Relaxed structures: CrAlS3

In CrAlS3, a fraction x of the Al atoms was replaced by Ga. Every composition used one cell of 10 atoms with 2 of these sites, and the atoms and the lattice relaxed.

CrAlS3 (Cmc21), spin-polarized, relaxed in r2SCAN+rVV10 (our DFT code):
{"group": "Cmc2_1", "cell": {"a": 3.596, "b": 18.399, "c": 5.832}, "sites": [["Al", "4a", 0, 0.1182, 0.9999], ["Cr", "4a", 0, 0.3282, 0.9317], ["S", "4a", 0, 0.1111, 0.6222], ["S", "4a", 0, 0.2254, 0.1979], ["S", "4a", 0, 0.4324, 0.6665]]}

CrAlS3 (Cmc21), spin-polarized, relaxed in rVV10 (our DFT code):
{"group": "Cmc2_1", "cell": {"a": 3.631, "b": 18.4, "c": 5.885}, "sites": [["Al", "4a", 0, 0.1167, 0.5008], ["Cr", "4a", 0, 0.3285, 0.5668], ["S", "4a", 0, 0.11, 0.8788], ["S", "4a", 0, 0.2248, 0.3027], ["S", "4a", 0, 0.4339, 0.8326]]}

CrAlS3 (Cmc21), spin-polarized, relaxed in optPBE-vdW (VASP):
{"group": "Cmc2_1", "cell": {"a": 3.623, "b": 18.667, "c": 5.878}, "sites": [["Al", "4a", 0, 0.1193, 0.5003], ["Cr", "4a", 0, 0.3275, 0.5674], ["S", "4a", 0, 0.1119, 0.8788], ["S", "4a", 0, 0.2255, 0.3022], ["S", "4a", 0, 0.4312, 0.8331]]}

CrAlS3 (Cmc21), spin-polarized, relaxed in LDA (CP2K):
{"group": "Cmc2_1", "cell": {"a": 3.522, "b": 17.879, "c": 5.73}, "sites": [["Al", "4a", 0, 0.1177, 0.9997], ["Cr", "4a", 0, 0.3283, 0.9307], ["S", "4a", 0, 0.1095, 0.617], ["S", "4a", 0, 0.2266, 0.1993], ["S", "4a", 0, 0.435, 0.6714]]}

Cr2AlGaS6 (Cm), spin-polarized, relaxed in rVV10 (our DFT code):
{"group": "Cm", "cell": {"a": 18.342, "b": 3.638, "c": 5.908, "beta": 90.74}, "sites": [["Al", "2a", 0.1167, 0, 0.9941], ["Cr", "2a", 0.1711, 0.5, 0.5616], ["Cr", "2a", 0.3278, 0, 0.0716], ["Ga", "2a", 0.3842, 0.5, 0.5132], ["S", "2a", 0.0659, 0.5, 0.8249], ["S", "2a", 0.1095, 0, 0.371], ["S", "2a", 0.2249, 0, 0.7989], ["S", "2a", 0.274, 0.5, 0.3017], ["S", "2a", 0.3914, 0.5, 0.8935], ["S", "2a", 0.4345, 0, 0.3331]]}

Cr2AlGaS6 (Cm), spin-polarized, relaxed in optPBE-vdW (VASP):
{"group": "Cm", "cell": {"a": 18.616, "b": 3.629, "c": 5.902, "beta": 90.62}, "sites": [["Al", "2a", 0.1194, 0, 0.9945], ["Cr", "2a", 0.1721, 0.5, 0.5625], ["Cr", "2a", 0.3269, 0, 0.0714], ["Ga", "2a", 0.3814, 0.5, 0.5119], ["S", "2a", 0.0687, 0.5, 0.8266], ["S", "2a", 0.1115, 0, 0.3719], ["S", "2a", 0.2256, 0, 0.7985], ["S", "2a", 0.2734, 0.5, 0.3009], ["S", "2a", 0.3894, 0.5, 0.8924], ["S", "2a", 0.4316, 0, 0.3329]]}

Cr2AlGaS6 (Cm), spin-polarized, relaxed in LDA (CP2K):
{"group": "Cm", "cell": {"a": 17.796, "b": 3.528, "c": 5.753, "beta": 90.89}, "sites": [["Al", "2a", 0.118, 0, 0.993], ["Cr", "2a", 0.1713, 0.5, 0.5629], ["Cr", "2a", 0.3276, 0, 0.0736], ["Ga", "2a", 0.3833, 0.5, 0.514], ["S", "2a", 0.0648, 0.5, 0.82], ["S", "2a", 0.1087, 0, 0.3743], ["S", "2a", 0.2269, 0, 0.7955], ["S", "2a", 0.2726, 0.5, 0.3003], ["S", "2a", 0.3918, 0.5, 0.8978], ["S", "2a", 0.4352, 0, 0.3321]]}

CrGaS3 (Cmc21), spin-polarized, relaxed in rVV10 (our DFT code):
{"group": "Cmc2_1", "cell": {"a": 3.645, "b": 18.291, "c": 5.931}, "sites": [["Cr", "4a", 0, 0.3281, 0.9336], ["Ga", "4a", 0, 0.1157, 0.9937], ["S", "4a", 0, 0.1083, 0.6143], ["S", "4a", 0, 0.226, 0.2018], ["S", "4a", 0, 0.4348, 0.6748]]}

CrGaS3 (Cmc21), spin-polarized, relaxed in optPBE-vdW (VASP):
{"group": "Cmc2_1", "cell": {"a": 3.635, "b": 18.58, "c": 5.925}, "sites": [["Cr", "4a", 0, 0.3271, 0.9331], ["Ga", "4a", 0, 0.1187, 0.9941], ["S", "4a", 0, 0.1104, 0.6146], ["S", "4a", 0, 0.2266, 0.2023], ["S", "4a", 0, 0.4317, 0.674]]}
